Relaxed structures from a DFT study of Cl on O's site next to interstitial H in ZrO2 (P21/c); at a 3-fold site of O

They can include metastable forms, forms that only their symmetry keeps from distorting, and reference structures, such as a clean host or a free molecule. Many lattices were held, and may come from another functional. Learned potentials proposed many of the starting structures, and made any amorphous part.

A supercell with the defect (1 Cl, 1 H, 47 O and 24 Zr atoms), relaxed in r2SCAN:
73
Lattice="-6.0151 5.2249 5.2704 -6.0151 -5.2249 5.2704 3.43 0 10.5114" pbc="T T T"
O -3.54 0.828 3.487
Zr -1.772 -0.203 3.726
Zr -4.676 -2.817 4.155
Zr -4.707 2.377 4.172
O -2.909 -1.789 4.42
O -1.106 1.25 5.148
O -5.776 -1.259 5.367
O -0.616 -1.306 5.37
O -5.754 3.953 5.375
O -4.005 -3.347 6.13
O -3.978 1.774 6.136
Zr -2.235 -2.354 6.394
Zr -2.2 2.841 6.375
Zr -5.148 0.192 6.801
Zr 0.062 0.202 6.806
O -3.362 -0.786 7.042
O -6.694 -3.919 7.782
O -6.795 1.302 7.794
O -1.477 1.328 7.763
O -6.242 -1.409 7.98
O -1.098 -1.307 8.035
O -6.213 3.837 8.012
O -4.367 -4.409 8.68
O 0.843 0.911 8.687
O -4.601 0.61 8.805
O -9.554 0.814 8.766
Cl -3.485 2.917 8.855
Zr -7.829 -0.308 9.007
Zr -2.68 -0.22 9.023
Zr 2.538 -0.219 9.002
Zr -5.554 -2.862 9.414
Zr -5.814 2.272 9.411
O -8.941 -1.858 9.673
O -3.761 -1.847 9.653
O -1.948 1.236 10.425
O -7.223 1.206 10.455
H -3.612 4.656 10.535
O -6.612 -1.297 10.615
O -1.496 -1.263 10.647
O -4.795 1.808 11.226
O -4.782 -3.504 11.337
O 0.378 1.722 11.322
Zr -3.055 -2.408 11.621
Zr -3.057 2.914 11.616
Zr -11.075 0.221 12.026
Zr -5.953 0.223 12.037
Zr -0.837 0.227 12.044
O -9.23 -0.628 12.082
O -4.214 -0.831 12.281
O 0.896 -0.866 12.351
O -4.383 4.161 12.553
O -2.4 -3.892 13.014
O -2.405 1.384 13.029
O -7.507 1.418 13.055
O -6.99 -1.296 13.242
O -1.927 3.893 13.244
O -1.925 -1.345 13.266
O -5.193 0.923 13.932
Zr -3.491 -0.205 14.245
Zr -8.556 -0.057 14.25
Zr -6.397 -2.825 14.67
Zr -6.368 2.454 14.69
O -4.662 -1.729 14.949
O -4.693 3.551 15.072
O -2.81 -3.954 15.663
O -7.902 1.319 15.681
O -2.852 1.27 15.673
O -7.429 -1.296 15.889
O -5.633 1.738 16.619
Zr -3.911 -2.422 16.869
Zr -3.928 2.852 16.9
Zr -6.818 0.216 17.309
O -5.119 -0.9 17.596

A supercell with the defect (1 Cl, 1 H, 47 O and 24 Zr atoms), relaxed in HSE06:
73
Lattice="-6.0151 5.2249 5.2704 -6.0151 -5.2249 5.2704 3.43 0 10.5114" pbc="T T T"
O -3.523 0.854 3.462
Zr -1.774 -0.206 3.722
Zr -4.673 -2.819 4.155
Zr -4.703 2.375 4.177
O -2.926 -1.761 4.442
O -1.096 1.25 5.141
O -5.788 -1.262 5.378
O -0.626 -1.309 5.374
O -5.77 3.954 5.383
O -3.986 -3.375 6.101
O -3.966 1.754 6.122
Zr -2.235 -2.352 6.388
Zr -2.205 2.848 6.378
Zr -5.141 0.191 6.805
Zr 0.063 0.21 6.806
O -3.375 -0.816 7.066
O -6.684 -3.919 7.775
O -6.779 1.303 7.786
O -1.47 1.333 7.756
O -6.256 -1.407 7.99
O -1.103 -1.307 8.038
O -6.226 3.835 8.021
O -4.36 -4.383 8.666
O -9.539 0.839 8.737
O 0.849 0.927 8.668
O -4.586 0.624 8.787
Cl -3.477 2.916 8.869
Zr -7.835 -0.31 9.002
Zr -2.677 -0.227 9.022
Zr 2.53 -0.217 9
Zr -5.554 -2.861 9.421
Zr -5.808 2.267 9.409
O -8.959 -1.831 9.699
O -3.776 -1.823 9.681
O -7.209 1.206 10.444
O -1.933 1.23 10.418
H -3.622 4.654 10.525
O -6.627 -1.297 10.623
O -1.504 -1.269 10.655
O -4.791 1.803 11.219
O -4.779 -3.511 11.325
O 0.39 1.704 11.3
Zr -3.059 -2.405 11.621
Zr -3.06 2.916 11.622
Zr -11.078 0.228 12.028
Zr -5.95 0.223 12.041
Zr -0.831 0.229 12.044
O -9.25 -0.645 12.113
O -4.226 -0.846 12.303
O 0.886 -0.887 12.367
O -4.378 4.171 12.551
O -2.388 -3.889 13.007
O -7.499 1.416 13.048
O -2.392 1.383 13.022
O -7 -1.289 13.248
O -1.936 -1.341 13.274
O -1.939 3.896 13.255
O -5.184 0.937 13.915
Zr -3.495 -0.208 14.246
Zr -8.562 -0.055 14.245
Zr -6.397 -2.825 14.673
Zr -6.365 2.45 14.69
O -4.673 -1.713 14.968
O -4.703 3.566 15.079
O -2.802 -3.951 15.655
O -7.896 1.318 15.673
O -2.839 1.27 15.665
O -7.442 -1.301 15.899
O -5.619 1.717 16.592
Zr -3.916 -2.419 16.868
Zr -3.932 2.852 16.895
Zr -6.817 0.219 17.308
O -5.134 -0.92 17.615

A supercell with the defect (1 Cl, 1 H, 47 O and 24 Zr atoms), relaxed in PBEsol:
73
Lattice="-6.0151 5.2249 5.2704 -6.0151 -5.2249 5.2704 3.43 0 10.5114" pbc="T T T"
O -3.528 0.842 3.474
Zr -1.77 -0.209 3.724
Zr -4.678 -2.824 4.155
Zr -4.71 2.371 4.173
O -2.92 -1.774 4.43
O -1.105 1.25 5.148
O -5.78 -1.26 5.37
O -0.619 -1.305 5.369
O -5.757 3.955 5.378
O -3.991 -3.361 6.115
O -3.971 1.765 6.131
Zr -2.229 -2.347 6.391
Zr -2.199 2.848 6.38
Zr -5.15 0.198 6.8
Zr 0.063 0.21 6.806
O -3.371 -0.8 7.054
O -6.69 -3.917 7.781
O -6.792 1.303 7.789
O -1.476 1.328 7.764
O -6.245 -1.407 7.984
O -1.098 -1.31 8.034
O -6.213 3.838 8.014
O -4.362 -4.399 8.68
O 0.849 0.915 8.681
O -4.592 0.623 8.796
O -9.542 0.828 8.751
Cl -3.478 2.912 8.863
Zr -7.825 -0.312 9.005
Zr -2.678 -0.23 9.023
Zr 2.542 -0.226 9.002
Zr -5.56 -2.867 9.417
Zr -5.812 2.269 9.407
O -8.952 -1.842 9.69
O -3.773 -1.834 9.668
O -1.945 1.233 10.425
O -7.22 1.206 10.451
H -3.628 4.648 10.528
O -6.616 -1.295 10.618
O -1.499 -1.265 10.647
O -4.793 1.806 11.223
O -4.778 -3.508 11.332
O 0.382 1.717 11.314
Zr -3.055 -2.402 11.622
Zr -3.056 2.919 11.61
Zr -11.078 0.231 12.03
Zr -5.954 0.23 12.037
Zr -0.84 0.234 12.044
O -9.24 -0.637 12.107
O -4.221 -0.837 12.291
O 0.891 -0.873 12.356
O -4.377 4.171 12.548
O -2.396 -3.891 13.016
O -2.402 1.382 13.029
O -7.504 1.415 13.052
O -6.99 -1.298 13.242
O -1.928 3.891 13.247
O -1.927 -1.345 13.267
O -5.19 0.925 13.926
Zr -3.49 -0.212 14.245
Zr -8.551 -0.066 14.244
Zr -6.401 -2.833 14.67
Zr -6.371 2.443 14.692
O -4.668 -1.725 14.956
O -4.696 3.552 15.07
O -2.808 -3.954 15.664
O -7.905 1.317 15.683
O -2.849 1.269 15.671
O -7.436 -1.294 15.89
O -5.625 1.73 16.608
Zr -3.912 -2.415 16.868
Zr -3.926 2.859 16.898
Zr -6.82 0.223 17.311
O -5.128 -0.909 17.604

A supercell with the defect (1 Cl, 1 H, 47 O and 24 Zr atoms), relaxed in RPBE:
73
Lattice="-6.0151 5.2249 5.2704 -6.0151 -5.2249 5.2704 3.43 0 10.5114" pbc="T T T"
O -3.556 0.8 3.513
Zr -1.771 -0.206 3.729
Zr -4.679 -2.823 4.156
Zr -4.711 2.373 4.17
O -2.893 -1.817 4.399
O -1.114 1.249 5.154
O -5.763 -1.255 5.362
O -0.605 -1.301 5.368
O -5.742 3.953 5.37
O -3.988 1.79 6.147
O -4.02 -3.327 6.157
Zr -2.236 -2.352 6.396
Zr -2.197 2.84 6.372
Zr -5.15 0.197 6.8
Zr 0.059 0.205 6.806
O -3.348 -0.76 7.019
O -6.702 -3.917 7.788
O -6.806 1.304 7.799
O -1.485 1.327 7.766
O -6.229 -1.412 7.976
O -1.09 -1.31 8.032
O -6.2 3.838 8.008
O -4.381 -4.441 8.703
O 0.833 0.892 8.711
O -4.607 0.6 8.822
O -9.568 0.79 8.791
Cl -3.491 2.916 8.844
Zr -7.826 -0.311 9.009
Zr -2.68 -0.218 9.022
Zr 2.543 -0.225 9.002
Zr -5.552 -2.867 9.411
Zr -5.818 2.274 9.415
O -8.926 -1.883 9.646
O -3.747 -1.866 9.629
O -1.96 1.24 10.428
O -7.233 1.204 10.461
H -3.609 4.64 10.533
O -6.598 -1.296 10.611
O -1.487 -1.257 10.642
O -4.797 1.816 11.236
O 0.364 1.747 11.349
O -4.786 -3.494 11.354
Zr -3.051 -2.406 11.621
Zr -3.053 2.925 11.602
Zr -11.075 0.217 12.029
Zr -5.952 0.226 12.035
Zr -0.839 0.232 12.047
O -9.221 -0.618 12.059
O -4.203 -0.816 12.26
O 0.911 -0.842 12.331
O -4.379 4.17 12.541
O -2.412 -3.892 13.021
O -2.415 1.385 13.034
O -7.515 1.419 13.059
O -6.981 -1.304 13.236
O -1.915 3.888 13.236
O -1.913 -1.352 13.26
O -5.204 0.906 13.952
Zr -3.485 -0.208 14.244
Zr -8.551 -0.066 14.252
Zr -6.396 -2.828 14.669
Zr -6.373 2.453 14.692
O -4.647 -1.749 14.927
O -4.681 3.531 15.055
O -2.82 -3.959 15.67
O -7.912 1.315 15.688
O -2.867 1.267 15.679
O -7.419 -1.287 15.879
O -5.65 1.764 16.648
Zr -3.906 -2.42 16.87
Zr -3.926 2.855 16.904
Zr -6.818 0.22 17.312
O -5.103 -0.877 17.573
